Relaxed surfaces of Co6Pt18BP3 (P4/mmm)

Miller indices refer to the conventional cell with roughly a = 7.7 Å, c = 6.8 Å. A slab's termination, or an adsorbate's site, needn't be the most stable one. Unless it was free, the lattice is the bulk crystal's, which may come from another functional.

A (001) slab (2 B, 12 Co, 6 P and 36 Pt atoms, net moment 34.1 μB), relaxed in r2SCAN with the first 28 atoms held:
56
Lattice="7.7219 0 0 0 7.7219 0 0 0 26.3356" pbc="T T F"
P 3.861 0 5.885
P 0 3.861 5.885
P 3.861 3.861 5.985
B 0 0 6.79
Pt 1.98 0 7.286
Pt 5.742 0 7.286
Pt 3.861 1.918 7.273
Pt 0 1.98 7.286
Pt 1.918 3.861 7.273
Pt 5.804 3.861 7.273
Pt 0 5.742 7.286
Pt 3.861 5.804 7.273
Pt 0 0 9.242
Co 3.861 0 9.242
Co 1.906 1.906 9.242
Co 5.816 1.906 9.242
Co 0 3.861 9.242
Pt 3.861 3.861 9.242
Co 1.906 5.816 9.242
Co 5.816 5.816 9.242
Pt 1.904 0 11.211
Pt 5.818 0 11.211
Pt 0 1.904 11.211
Pt 3.861 1.91 11.152
Pt 1.91 3.861 11.152
Pt 5.812 3.861 11.152
Pt 0 5.818 11.211
Pt 3.861 5.812 11.152
P 3.861 0 12.622
P 0 3.861 12.622
P 3.861 3.861 12.636
B 0 0 12.677
Pt 1.902 0 14.034
Pt 5.82 0 14.034
Pt 0 1.902 14.034
Pt 0 5.82 14.034
Pt 3.861 1.911 14.091
Pt 1.911 3.861 14.091
Pt 5.811 3.861 14.091
Pt 3.861 5.811 14.091
Pt 0 0 16.008
Co 3.861 0 16.023
Co 1.92 1.92 16.031
Co 5.802 1.92 16.031
Co 0 3.861 16.023
Pt 3.861 3.861 16.02
Co 1.92 5.802 16.031
Co 5.802 5.802 16.031
Pt 1.968 0 17.819
Pt 5.754 0 17.819
Pt 3.861 1.888 17.812
Pt 0 1.968 17.819
Pt 1.888 3.861 17.812
Pt 5.834 3.861 17.812
Pt 0 5.754 17.819
Pt 3.861 5.834 17.812

A (001) slab with H2O added as an adsorbate (2 B, 12 Co, 2 H, 1 O, 6 P and 36 Pt atoms, net moment 34 μB), relaxed in r2SCAN with the first 28 atoms held:
59
Lattice="7.7219 0 0 0 7.7219 0 0 0 26.3356" pbc="T T F"
Pt 1.968 0 6.015
Pt 5.754 0 6.015
Pt 3.861 1.887 6.023
Pt 0 1.968 6.015
Pt 1.887 3.861 6.023
Pt 5.835 3.861 6.023
Pt 0 5.754 6.015
Pt 3.861 5.835 6.023
Pt 0 0 7.828
Co 3.861 0 7.812
Co 1.919 1.919 7.803
Co 5.803 1.919 7.803
Co 0 3.861 7.812
Pt 3.861 3.861 7.813
Co 1.919 5.803 7.803
Co 5.803 5.803 7.803
Pt 3.861 1.91 9.739
Pt 1.91 3.861 9.739
Pt 5.812 3.861 9.739
Pt 3.861 5.812 9.739
Pt 1.904 0 9.798
Pt 5.818 0 9.798
Pt 0 1.904 9.798
Pt 0 5.818 9.798
B 0 0 11.211
P 3.861 0 11.211
P 0 3.861 11.211
P 3.861 3.861 11.211
Pt 1.905 0 12.623
Pt 5.816 0 12.625
Pt 0 1.905 12.623
Pt 0 5.816 12.625
Pt 3.86 1.912 12.679
Pt 1.912 3.86 12.679
Pt 5.808 3.86 12.678
Pt 3.86 5.808 12.678
Co 7.721 3.854 14.546
Co 3.854 7.721 14.546
Pt 0.005 0.005 14.582
Co 1.922 1.922 14.6
Co 5.797 1.927 14.597
Pt 3.859 3.859 14.6
Co 1.927 5.797 14.597
Co 5.794 5.794 14.594
Pt 3.857 1.906 16.539
Pt 1.906 3.857 16.539
Pt 5.812 3.858 16.537
Pt 3.858 5.812 16.537
Pt 7.72 5.787 16.531
Pt 5.787 7.72 16.531
Pt 7.719 1.927 16.566
Pt 1.927 7.719 16.566
B 7.718 7.718 17.444
P 3.86 3.86 17.842
P 7.719 3.865 17.9
P 3.865 7.719 17.9
O 7.611 7.611 19.059
H 6.673 0.06 19.265
H 0.06 6.673 19.265

A (001) slab with NH3 added as an adsorbate (2 B, 12 Co, 3 H, 1 N, 6 P and 36 Pt atoms, net moment 33.9 μB), relaxed in r2SCAN with the first 28 atoms held:
60
Lattice="7.7219 0 0 0 7.7219 0 0 0 26.3356" pbc="T T F"
Pt 1.968 0 6.015
Pt 5.754 0 6.015
Pt 3.861 1.887 6.023
Pt 0 1.968 6.015
Pt 1.887 3.861 6.023
Pt 5.835 3.861 6.023
Pt 0 5.754 6.015
Pt 3.861 5.835 6.023
Pt 0 0 7.828
Co 3.861 0 7.812
Co 1.919 1.919 7.803
Co 5.803 1.919 7.803
Co 0 3.861 7.812
Pt 3.861 3.861 7.813
Co 1.919 5.803 7.803
Co 5.803 5.803 7.803
Pt 3.861 1.91 9.739
Pt 1.91 3.861 9.739
Pt 5.812 3.861 9.739
Pt 3.861 5.812 9.739
Pt 1.904 0 9.798
Pt 5.818 0 9.798
Pt 0 1.904 9.798
Pt 0 5.818 9.798
B 0 0 11.211
P 3.861 0 11.211
P 0 3.861 11.211
P 3.861 3.861 11.211
Pt 1.894 0.001 12.618
Pt 5.827 0.003 12.617
Pt 0.002 1.916 12.634
Pt -0.001 5.81 12.623
Pt 3.862 1.905 12.687
Pt 1.922 3.867 12.677
Pt 5.802 3.857 12.673
Pt 3.859 5.818 12.679
Co 1.921 1.928 14.599
Co 5.805 1.928 14.593
Pt 3.87 3.875 14.607
Co 7.709 3.865 14.561
Co 1.921 5.791 14.596
Co 5.803 5.793 14.602
Co 3.875 7.712 14.551
Pt 7.716 7.708 14.591
Pt 0.007 1.931 16.545
Pt 3.862 1.901 16.524
Pt 5.802 0 16.577
Pt 1.917 3.87 16.554
Pt 5.812 3.855 16.567
Pt 0 5.788 16.559
Pt 3.868 5.819 16.557
Pt 1.928 7.714 16.562
B 0.007 0.004 17.493
P 3.86 3.852 17.843
P 3.862 0.007 17.908
P 0.007 3.853 17.907
N 0.017 0.004 19.1
H 0.856 0.47 19.444
H 0.008 6.765 19.44
H 6.916 0.49 19.453

A (001) slab (2 B, 12 Co, 6 P and 36 Pt atoms, net moment 34 μB), relaxed in r2SCAN with the first 28 atoms held:
56
Lattice="7.7219 0 0 0 7.7219 0 0 0 26.3356" pbc="T T F"
Pt 1.968 0 6.015
Pt 5.754 0 6.015
Pt 3.861 1.887 6.023
Pt 0 1.968 6.015
Pt 1.887 3.861 6.023
Pt 5.835 3.861 6.023
Pt 0 5.754 6.015
Pt 3.861 5.835 6.023
Pt 0 0 7.828
Co 3.861 0 7.812
Co 1.919 1.919 7.803
Co 5.803 1.919 7.803
Co 0 3.861 7.812
Pt 3.861 3.861 7.813
Co 1.919 5.803 7.803
Co 5.803 5.803 7.803
Pt 3.861 1.91 9.739
Pt 1.91 3.861 9.739
Pt 5.812 3.861 9.739
Pt 3.861 5.812 9.739
Pt 1.904 0 9.798
Pt 5.818 0 9.798
Pt 0 1.904 9.798
Pt 0 5.818 9.798
B 0 0 11.211
P 3.861 0 11.211
P 0 3.861 11.211
P 3.861 3.861 11.211
Pt 1.904 0.002 12.629
Pt 5.814 0.005 12.638
Pt 7.719 1.91 12.64
Pt 0 5.82 12.626
Pt 3.859 1.914 12.682
Pt 1.912 3.864 12.673
Pt 5.81 3.864 12.681
Pt 3.859 5.812 12.673
Co 1.934 1.942 14.587
Co 5.782 1.942 14.588
Co 0.004 3.871 14.557
Pt 3.85 3.876 14.611
Co 1.936 5.788 14.597
Co 5.781 5.789 14.589
Pt 0.008 7.711 14.598
Co 3.852 7.718 14.557
Pt 1.987 0.001 16.535
Pt 5.728 0.003 16.521
Pt 7.72 1.993 16.518
Pt 0.001 5.735 16.537
Pt 3.855 1.925 16.568
Pt 1.917 3.866 16.587
Pt 5.797 3.866 16.571
Pt 3.854 5.804 16.591
B 7.717 0.005 16.967
P 3.863 3.857 17.872
P 3.865 0.011 17.952
P 7.714 3.856 17.951
